Relaxed structures from a DFT study of Ga on Ge's site at the 30° Shockley partial in Ge (Fd-3m)

They can include metastable forms and reference structures, such as a clean host or a free molecule. Learned potentials proposed many of the starting structures, and made any amorphous part.

The defect in the dipole's cell (GaGe575, charge -1), relaxed in r2SCAN:
576
Lattice="21.4749 -19.7064 0.976 20.3655 19.7064 -0.8394 0 0 16.0607" pbc="T T T"
Ge 12.515 9.423 -0.337
Ge 28.77 10.261 -0.284
Ge 17.226 6.144 -0.163
Ge 26.501 6.956 -0.184
Ge 26.475 9.407 -0.199
Ge 14.855 10.235 -0.215
Ge 14.881 12.705 -0.191
Ge 21.939 2.86 -0.056
Ge 17.279 3.686 -0.094
Ge 24.24 3.684 -0.081
Ge 24.192 6.138 -0.136
Ge 19.549 6.957 -0.134
Ge 19.528 9.416 -0.149
Ge 21.849 10.232 -0.145
Ge 21.854 12.691 -0.115
Ge 17.221 13.516 -0.124
Ge 24.17 13.512 -0.143
Ge 24.205 15.97 -0.076
Ge 17.28 15.978 -0.045
Ge 19.621 16.808 -0.022
Ge 19.746 -0.417 0.086
Ge 15.199 0.404 0.072
Ge 22.044 0.404 0.064
Ge 12.934 -0.43 0.153
Ge 12.969 -2.901 0.286
Ge 26.891 -2.859 0.269
Ge 29.329 -6.946 0.426
Ge 10.747 -6.303 0.459
Ge 31.664 -6.086 0.527
Ge 10.74 -3.897 0.458
Ge 31.668 -3.59 0.468
Ge 8.407 -7.018 0.58
Ge 6.141 -2.894 0.701
Ge 34.043 -2.832 0.877
Ge 6.202 -0.409 0.878
Ge 3.946 0.429 0.977
Ge 41.292 -0.425 1.111
Ge 39.008 0.417 1.172
Ge 4.233 2.888 1.203
Ge 34.252 -0.386 1.35
Ge 6.602 3.689 1.282
Ge 6.648 6.156 1.368
Ge 34.553 3.755 1.482
Ge 34.578 6.197 1.546
Ge 8.997 6.942 1.58
Ge 11.347 10.272 1.641
Ge 32.251 3.029 1.74
Ge 13.713 6.137 1.747
Ge 29.967 7.02 1.684
Ge 29.939 9.452 1.686
Ge 9.599 -0.654 1.793
Ge 11.435 2.81 1.753
Ge 13.755 3.671 1.832
Ge 27.68 6.145 1.808
Ge 16.042 6.958 1.829
Ge 16.031 9.422 1.807
Ge 25.318 10.224 1.82
Ge 25.315 12.674 1.844
Ge 18.459 2.862 1.938
Ge 25.417 2.87 1.922
Ge 20.771 3.679 1.943
Ge 27.713 3.686 1.883
Ge 20.716 6.136 1.883
Ge 23.03 6.952 1.873
Ge 23.006 9.407 1.859
Ge 18.361 10.236 1.855
Ge 18.376 12.698 1.887
Ge 20.703 13.517 1.903
Ge 30.096 -0.38 2.032
Ge 25.553 0.412 2.022
Ge 20.753 15.976 1.978
Ge 23.076 16.806 1.957
Ge 16.287 -0.42 2.134
Ge 23.254 -0.417 2.06
Ge 11.748 0.383 2.133
Ge 18.587 0.408 2.091
Ge 18.762 -16.816 2.193
Ge 21.085 -15.987 2.172
Ge 21.136 -13.528 2.247
Ge 21.068 -3.691 2.209
Ge 16.421 -2.876 2.225
Ge 23.38 -2.872 2.214
Ge 16.517 -12.691 2.305
Ge 23.462 -12.709 2.263
Ge 16.523 -10.241 2.332
Ge 23.479 -10.247 2.295
Ge 18.834 -9.421 2.291
Ge 25.809 -9.432 2.343
Ge 18.812 -6.966 2.279
Ge 25.798 -6.968 2.323
Ge 14.172 -6.166 2.346
Ge 21.124 -6.147 2.268
Ge 14.129 -3.712 2.291
Ge 28.087 -3.677 2.321
Ge 28.127 -6.143 2.404
Ge 9.582 -3.011 2.432
Ge 30.406 -2.81 2.399
Ge 32.245 0.666 2.353
Ge 30.493 -10.277 2.51
Ge 11.894 -9.463 2.458
Ge 11.882 -7.024 2.479
Ge 32.842 -6.948 2.571
Ge 7.256 -6.217 2.611
Ge 7.276 -3.779 2.654
Ge 35.193 -6.165 2.782
Ge 7.578 0.376 2.801
Ge 35.237 -3.699 2.867
Ge 37.607 -2.895 2.946
Ge 2.83 -0.426 2.977
Ge 0.546 0.416 3.039
Ge 37.889 -0.436 3.173
Ge 35.632 0.401 3.27
Ge 7.801 2.824 3.271
Ge 35.686 2.888 3.448
Ge 10.176 6.082 3.624
Ge 33.41 7.015 3.565
Ge 10.172 3.585 3.686
Ga 31.093 3.896 3.69
Ge 31.09 6.271 3.69
Ge 12.512 6.939 3.726
Ge 12.515 9.424 3.679
Ge 28.793 10.235 3.733
Ge 26.515 6.961 3.822
Ge 26.483 9.412 3.815
Ge 14.853 10.241 3.803
Ge 14.873 12.713 3.83
Ge 14.95 2.854 3.884
Ge 28.897 2.892 3.874
Ge 17.272 3.678 3.924
Ge 24.256 3.68 3.933
Ge 17.22 6.139 3.854
Ge 24.206 6.137 3.877
Ge 19.543 6.954 3.882
Ge 19.527 9.414 3.865
Ge 21.849 10.232 3.869
Ge 21.861 12.692 3.898
Ge 17.214 13.518 3.898
Ge 24.18 13.512 3.869
Ge 24.226 15.972 3.934
Ge 28.887 0.432 4.002
Ge 21.953 2.863 3.961
Ge 17.266 15.98 3.98
Ge 19.605 16.808 4.001
Ge 19.796 -0.413 4.088
Ge 26.638 -0.424 4.081
Ge 15.074 0.401 4.121
Ge 22.094 0.408 4.066
Ge 22.219 -16.817 4.171
Ge 17.625 -15.984 4.225
Ge 24.559 -15.987 4.195
Ge 17.596 -3.694 4.232
Ge 24.557 -3.702 4.246
Ge 19.898 -2.868 4.205
Ge 12.767 -0.456 4.232
Ge 17.666 -13.526 4.292
Ge 24.618 -13.525 4.274
Ge 19.981 -12.705 4.264
Ge 26.958 -12.714 4.341
Ge 19.99 -10.247 4.295
Ge 15.367 -9.417 4.348
Ge 22.309 -9.429 4.299
Ge 15.348 -6.97 4.341
Ge 22.289 -6.972 4.285
Ge 24.61 -6.158 4.314
Ge 17.652 -6.147 4.287
Ge 12.971 -2.904 4.308
Ge 26.868 -2.869 4.287
Ge 13.074 -10.266 4.431
Ge 26.985 -10.244 4.366
Ge 29.334 -6.947 4.439
Ge 29.325 -9.43 4.488
Ge 10.7 -6.175 4.484
Ge 31.672 -6.09 4.538
Ge 10.683 -3.712 4.49
Ge 31.685 -3.597 4.474
Ge 8.406 -7.025 4.6
Ge 6.185 -2.925 4.707
Ge 6.4 -0.458 4.823
Ge 34.077 -2.856 4.874
Ge 4.098 0.408 4.94
Ge 32.316 0.655 4.931
Ge 41.226 -0.426 5.172
Ge 38.94 0.414 5.244
Ge 4.255 2.878 5.206
Ge 34.442 -0.425 5.251
Ge 6.616 3.68 5.277
Ge 6.657 6.15 5.372
Ge 34.573 3.762 5.487
Ge 34.584 6.202 5.538
Ge 32.273 3.009 5.581
Ge 9.002 6.941 5.59
Ge 29.962 7.024 5.723
Ge 29.938 9.455 5.745
Ge 11.346 10.273 5.657
Ge 11.404 2.793 5.783
Ge 13.702 6.124 5.767
Ge 27.674 6.148 5.825
Ge 16.035 6.95 5.845
Ge 16.028 9.416 5.82
Ge 25.317 10.22 5.833
Ge 30.267 -0.359 5.916
Ge 13.737 3.652 5.852
Ge 27.702 3.69 5.854
Ge 20.719 6.136 5.896
Ge 23.033 6.951 5.882
Ge 23.005 9.405 5.872
Ge 18.36 10.23 5.869
Ge 18.381 12.692 5.898
Ge 25.309 12.67 5.866
Ge 20.708 13.515 5.914
Ge 18.464 2.863 5.951
Ge 25.411 2.869 5.957
Ge 20.775 3.68 5.956
Ge 20.761 15.975 5.985
Ge 23.087 16.807 5.962
Ge 16.325 -0.421 6.099
Ge 23.225 -0.419 6.11
Ge 18.615 0.408 6.073
Ge 25.514 0.412 6.082
Ge 18.751 -16.817 6.216
Ge 21.077 -15.986 6.194
Ge 21.065 -3.692 6.227
Ge 16.426 -2.877 6.231
Ge 23.375 -2.873 6.232
Ge 21.131 -13.526 6.265
Ge 16.522 -12.688 6.313
Ge 23.458 -12.703 6.282
Ge 16.524 -10.238 6.344
Ge 23.48 -10.241 6.311
Ge 18.834 -9.42 6.309
Ge 18.81 -6.966 6.298
Ge 25.805 -6.96 6.337
Ge 21.122 -6.148 6.286
Ge 14.135 -3.715 6.312
Ge 28.103 -3.661 6.329
Ge 11.574 0.357 6.256
Ge 11.895 -9.467 6.44
Ge 25.811 -9.426 6.361
Ge 11.886 -7.031 6.442
Ge 14.178 -6.169 6.353
Ge 28.137 -6.132 6.415
Ge 30.434 -2.793 6.396
Ge 30.494 -10.279 6.525
Ge 32.837 -6.946 6.591
Ge 7.248 -6.223 6.632
Ge 9.549 -3 6.582
Ge 7.254 -3.787 6.703
Ge 35.183 -6.158 6.809
Ge 35.223 -3.688 6.902
Ge 2.899 -0.424 6.934
Ge 7.392 0.414 6.926
Ge 37.585 -2.885 6.974
Ge 0.614 0.417 7.008
Ge 37.74 -0.416 7.239
Ge 9.528 -0.647 7.257
Ge 7.765 2.847 7.304
Ge 35.439 0.449 7.351
Ge 35.662 2.916 7.471
Ge 10.167 6.086 7.643
Ge 33.428 7.003 7.573
Ge 10.154 3.592 7.707
Ge 31.174 3.683 7.683
Ge 31.134 6.151 7.686
Ge 12.506 6.94 7.742
Ge 12.515 9.424 7.693
Ge 26.501 6.956 7.834
Ge 26.474 9.407 7.832
Ge 14.855 10.235 7.815
Ge 28.77 10.26 7.752
Ge 14.881 12.705 7.84
Ge 29.077 0.45 7.945
Ge 14.964 2.853 7.896
Ge 28.874 2.899 7.865
Ge 17.279 3.685 7.936
Ge 17.227 6.144 7.868
Ge 24.193 6.137 7.894
Ge 19.549 6.957 7.896
Ge 19.528 9.415 7.881
Ge 21.849 10.232 7.884
Ge 21.854 12.691 7.915
Ge 17.221 13.517 7.906
Ge 24.17 13.512 7.887
Ge 21.939 2.86 7.981
Ge 24.24 3.682 7.952
Ge 17.281 15.978 7.984
Ge 24.206 15.969 7.954
Ge 19.621 16.808 8.009
Ge 19.746 -0.418 8.118
Ge 26.769 -0.407 8.059
Ge 15.199 0.404 8.103
Ge 22.044 0.404 8.094
Ge 22.236 -16.817 8.178
Ge 17.619 -15.985 8.249
Ge 24.574 -15.989 8.199
Ge 17.585 -3.695 8.25
Ge 19.887 -2.872 8.222
Ge 12.934 -0.43 8.183
Ge 17.659 -13.525 8.308
Ge 24.626 -13.527 8.282
Ge 19.977 -12.705 8.282
Ge 19.993 -10.246 8.311
Ge 22.312 -9.425 8.316
Ge 22.298 -6.965 8.3
Ge 17.637 -6.151 8.304
Ge 24.621 -6.148 8.328
Ge 24.568 -3.687 8.258
Ge 12.969 -2.901 8.316
Ge 26.89 -2.86 8.297
Ge 26.966 -12.721 8.35
Ge 13.047 -10.254 8.444
Ge 26.988 -10.249 8.379
Ge 15.357 -9.433 8.363
Ge 15.332 -6.981 8.359
Ge 29.325 -9.431 8.502
Ge 29.329 -6.946 8.456
Ge 10.747 -6.303 8.489
Ge 10.74 -3.897 8.489
Ge 31.665 -3.589 8.493
Ge 8.408 -7.018 8.618
Ge 31.664 -6.086 8.557
Ge 6.142 -2.895 8.732
Ge 34.038 -2.83 8.908
Ge 6.203 -0.409 8.908
Ge 3.947 0.429 9.007
Ge 41.295 -0.426 9.141
Ge 39.011 0.417 9.202
Ge 4.235 2.888 9.233
Ge 6.603 3.689 9.312
Ge 34.262 -0.38 9.376
Ge 6.649 6.157 9.398
Ge 34.563 3.764 9.523
Ge 34.58 6.204 9.565
Ge 8.998 6.942 9.61
Ge 29.962 7.006 9.694
Ge 29.941 9.446 9.723
Ge 11.348 10.272 9.671
Ge 9.599 -0.653 9.824
Ge 11.434 2.81 9.783
Ge 32.253 3.003 9.751
Ge 13.713 6.137 9.777
Ge 27.669 6.152 9.833
Ge 16.031 9.422 9.837
Ge 25.316 10.224 9.849
Ge 13.754 3.671 9.862
Ge 27.717 3.697 9.886
Ge 20.715 6.136 9.914
Ge 16.042 6.958 9.858
Ge 23.029 6.953 9.902
Ge 23.004 9.407 9.889
Ge 18.36 10.236 9.885
Ge 18.376 12.698 9.917
Ge 25.314 12.675 9.875
Ge 20.703 13.517 9.933
Ge 30.09 -0.388 10.047
Ge 25.555 0.411 10.048
Ge 18.456 2.861 9.97
Ge 25.421 2.868 9.957
Ge 20.768 3.679 9.975
Ge 20.754 15.976 10.008
Ge 23.076 16.806 9.987
Ge 23.255 -0.416 10.091
Ge 18.585 0.407 10.122
Ge 18.771 -16.816 10.224
Ge 21.092 -15.986 10.203
Ge 21.069 -3.69 10.239
Ge 23.381 -2.871 10.244
Ge 16.286 -0.421 10.165
Ge 11.748 0.383 10.163
Ge 21.138 -13.527 10.276
Ge 16.523 -12.691 10.334
Ge 23.464 -12.707 10.293
Ge 23.481 -10.246 10.326
Ge 18.834 -9.421 10.322
Ge 18.812 -6.966 10.309
Ge 21.125 -6.147 10.298
Ge 14.128 -3.714 10.322
Ge 28.086 -3.676 10.35
Ge 16.42 -2.877 10.255
Ge 16.523 -10.24 10.36
Ge 25.81 -9.431 10.374
Ge 25.799 -6.966 10.353
Ge 14.171 -6.168 10.376
Ge 28.128 -6.143 10.435
Ge 30.406 -2.815 10.428
Ge 32.241 0.646 10.39
Ge 30.494 -10.277 10.541
Ge 11.895 -9.465 10.484
Ge 11.88 -7.026 10.509
Ge 9.581 -3.01 10.463
Ge 32.843 -6.947 10.601
Ge 7.254 -6.214 10.644
Ge 7.275 -3.776 10.687
Ge 35.193 -6.163 10.812
Ge 7.578 0.376 10.832
Ge 35.237 -3.695 10.897
Ge 37.608 -2.895 10.977
Ge 2.832 -0.426 11.008
Ge 0.548 0.417 11.069
Ge 37.894 -0.436 11.203
Ge 35.637 0.401 11.302
Ge 7.802 2.825 11.301
Ge 35.699 2.888 11.477
Ge 33.429 7.006 11.596
Ge 10.172 3.585 11.716
Ge 31.103 3.886 11.723
Ge 10.177 6.082 11.654
Ge 31.089 6.292 11.721
Ge 12.516 9.424 11.709
Ge 12.512 6.939 11.756
Ge 26.479 9.415 11.846
Ge 14.853 10.241 11.832
Ge 28.79 10.234 11.763
Ge 14.947 2.853 11.914
Ge 28.871 2.895 11.898
Ge 17.219 6.138 11.884
Ge 24.203 6.138 11.907
Ge 19.542 6.955 11.912
Ge 26.51 6.963 11.852
Ge 19.526 9.414 11.895
Ge 21.847 10.233 11.9
Ge 14.874 12.713 11.86
Ge 21.86 12.693 11.928
Ge 17.215 13.518 11.928
Ge 24.179 13.513 11.9
Ge 28.909 0.423 12.031
Ge 21.952 2.862 11.991
Ge 17.269 3.678 11.954
Ge 24.257 3.682 11.964
Ge 17.267 15.98 12.011
Ge 24.225 15.973 11.964
Ge 19.606 16.808 12.031
Ge 19.795 -0.414 12.119
Ge 26.643 -0.41 12.111
Ge 22.094 0.407 12.096
Ge 22.225 -16.817 12.201
Ge 24.563 -15.986 12.225
Ge 19.896 -2.87 12.235
Ge 15.073 0.401 12.152
Ge 17.637 -15.981 12.255
Ge 17.67 -13.524 12.322
Ge 24.62 -13.524 12.304
Ge 19.985 -12.703 12.294
Ge 19.992 -10.244 12.326
Ge 22.312 -9.426 12.33
Ge 22.293 -6.967 12.316
Ge 17.649 -6.151 12.318
Ge 24.614 -6.152 12.344
Ge 17.594 -3.697 12.263
Ge 24.562 -3.693 12.276
Ge 12.97 -2.905 12.339
Ge 26.877 -2.859 12.317
Ge 12.766 -0.457 12.262
Ge 26.96 -12.713 12.371
Ge 26.986 -10.243 12.396
Ge 15.365 -9.426 12.379
Ge 15.344 -6.975 12.371
Ge 13.065 -10.268 12.461
Ge 29.326 -9.429 12.519
Ge 29.335 -6.945 12.47
Ge 10.699 -6.176 12.514
Ge 10.682 -3.712 12.521
Ge 31.686 -3.596 12.505
Ge 8.405 -7.024 12.631
Ge 31.674 -6.091 12.568
Ge 6.183 -2.921 12.738
Ge 34.077 -2.853 12.906
Ge 6.399 -0.455 12.854
Ge 4.098 0.409 12.971
Ge 32.312 0.64 12.954
Ge 41.227 -0.426 13.202
Ge 4.256 2.879 13.237
Ge 34.45 -0.42 13.286
Ge 38.942 0.415 13.276
Ge 6.617 3.68 13.307
Ge 6.658 6.151 13.403
Ge 34.586 3.772 13.507
Ge 32.287 2.992 13.628
Ge 34.588 6.21 13.581
Ge 9.003 6.941 13.62
Ge 11.347 10.273 13.687
Ge 11.403 2.793 13.813
Ge 13.702 6.124 13.797
Ge 29.958 7.013 13.775
Ge 29.941 9.45 13.769
Ge 13.736 3.652 13.883
Ge 27.712 3.701 13.909
Ge 20.717 6.137 13.925
Ge 27.664 6.155 13.86
Ge 16.034 6.95 13.875
Ge 23.031 6.952 13.914
Ge 16.028 9.416 13.85
Ge 23.003 9.407 13.902
Ge 18.36 10.23 13.9
Ge 25.315 10.221 13.865
Ge 18.38 12.692 13.929
Ge 25.308 12.671 13.896
Ge 20.707 13.515 13.945
Ge 30.267 -0.359 13.963
Ge 18.461 2.863 13.979
Ge 25.417 2.869 13.983
Ge 20.771 3.68 13.984
Ge 20.761 15.975 14.016
Ge 23.087 16.808 13.993
Ge 16.324 -0.422 14.129
Ge 23.227 -0.416 14.14
Ge 18.613 0.408 14.103
Ge 25.518 0.413 14.117
Ge 18.759 -16.817 14.245
Ge 21.083 -15.985 14.223
Ge 21.133 -13.525 14.296
Ge 16.529 -12.687 14.345
Ge 23.46 -12.701 14.312
Ge 23.481 -10.24 14.342
Ge 18.835 -9.42 14.339
Ge 18.81 -6.966 14.329
Ge 21.123 -6.147 14.317
Ge 14.134 -3.717 14.342
Ge 21.066 -3.691 14.257
Ge 16.425 -2.879 14.261
Ge 23.377 -2.871 14.263
Ge 11.573 0.357 14.286
Ge 16.524 -10.237 14.377
Ge 25.812 -9.424 14.391
Ge 25.807 -6.958 14.368
Ge 14.177 -6.171 14.384
Ge 28.139 -6.13 14.446
Ge 28.104 -3.657 14.362
Ge 30.439 -2.797 14.43
Ge 11.896 -9.468 14.474
Ge 11.885 -7.031 14.472
Ge 30.495 -10.279 14.555
Ge 32.837 -6.947 14.622
Ge 9.548 -2.999 14.612
Ge 7.246 -6.22 14.66
Ge 7.252 -3.784 14.732
Ge 35.184 -6.159 14.837
Ge 35.225 -3.689 14.933
Ge 37.586 -2.886 15.004
Ge 2.899 -0.424 14.965
Ge 0.613 0.417 15.039
Ge 7.392 0.415 14.957
Ge 9.528 -0.647 15.288
Ge 37.74 -0.416 15.269
Ge 7.765 2.848 15.336
Ge 35.438 0.448 15.392
Ge 35.663 2.916 15.502
Ge 33.429 7.004 15.616
Ge 10.154 3.592 15.738
Ge 31.177 3.684 15.729
Ge 10.167 6.086 15.674
Ge 31.135 6.152 15.736
Ge 12.506 6.94 15.773
Ge 14.964 2.853 15.926
Ge 28.877 2.901 15.917
Ge 29.078 0.452 15.991
Ge 26.77 -0.406 16.095
Ge 22.235 -16.817 16.21
Ge 24.573 -15.988 16.23
Ge 17.619 -15.985 16.271
Ge 17.659 -13.526 16.342
Ge 24.626 -13.527 16.312
Ge 19.978 -12.705 16.312
Ge 19.993 -10.245 16.342
Ge 22.313 -9.425 16.346
Ge 22.298 -6.965 16.33
Ge 17.638 -6.151 16.335
Ge 17.585 -3.695 16.28
Ge 24.569 -3.686 16.289
Ge 19.888 -2.872 16.252
Ge 26.966 -12.721 16.381
Ge 26.988 -10.249 16.409
Ge 15.358 -9.432 16.396
Ge 15.332 -6.981 16.39
Ge 24.621 -6.147 16.358
Ge 13.048 -10.254 16.48
Ge 29.324 -9.431 16.532
